Relaxed point defects in Tb2Ir2In (C2/c)

Each is one defect in a periodic cell, named by the atoms that it adds and removes. Nearby atoms may have rearranged, and its site needn't be the most stable one. Unless it was free, the lattice is the bulk crystal's, which may come from another functional.

One Tb vacancy (In12Ir24Tb23), relaxed in r2SCAN:
59
Lattice="-10.1772 0 0.1138 7.4108 8.2144 -7.8697 7.4108 -8.2144 -7.8697" pbc="T T T"
In 4.121 -1.876 -13.723
In 9.108 0.807 -13.73
Tb 7.381 -1.789 -12.941
Tb 2.408 0.876 -12.913
Ir 2.106 -1.852 -11.856
Ir 7.176 0.879 -11.796
Ir 2.092 3.578 -11.833
Ir 4.896 -3.553 -11.663
Ir 10.011 -0.856 -11.7
Ir 4.931 1.908 -11.572
Tb 9.686 1.846 -10.657
Tb 9.662 -3.601 -10.644
Tb 4.595 -0.861 -10.56
Tb 4.637 4.602 -10.594
In 7.992 4.609 -9.86
In 2.88 -3.573 -9.806
In 7.984 -0.813 -9.826
In 2.896 1.906 -9.77
Tb 6.256 -3.586 -9.013
Tb 1.186 -0.868 -8.963
Tb 6.29 1.87 -9.006
Tb 1.178 4.588 -8.967
Tb 1.099 -6.369 -8.889
Ir 5.899 -6.237 -8.014
Ir 5.988 4.635 -7.976
Ir 0.905 -3.575 -7.939
Ir 5.994 -0.836 -7.936
Ir 0.918 1.886 -7.88
Ir 0.954 7.283 -7.916
Ir 3.727 -1.899 -7.754
Ir 3.678 -7.361 -7.73
Ir -1.417 -4.498 -7.725
Ir -1.33 0.837 -7.658
Ir 3.741 3.59 -7.716
Ir -1.282 6.221 -7.726
Tb 3.449 -4.614 -6.705
Tb 3.458 0.862 -6.666
Tb 3.449 6.348 -6.691
Tb -1.632 -1.865 -6.631
Tb -1.606 3.618 -6.638
In 1.73 -1.924 -5.874
In -3.294 -4.742 -5.825
In -3.34 0.84 -5.79
In 1.748 3.57 -5.841
Tb -0.018 -4.673 -5.122
Tb -5.047 -1.873 -4.998
Tb 0.029 0.875 -5.015
Tb -5.052 3.618 -5.001
Ir -0.253 -1.905 -3.991
Ir -0.264 3.604 -3.995
Ir 2.589 -3.62 -3.863
Ir -5.366 0.847 -3.935
Ir -2.492 -0.842 -3.755
Ir 2.554 1.883 -3.776
Tb 2.299 -0.902 -2.801
Tb -2.811 1.885 -2.703
In -4.491 -0.826 -1.913
In 0.573 1.906 -1.877
Tb -1.071 -0.829 -1.109
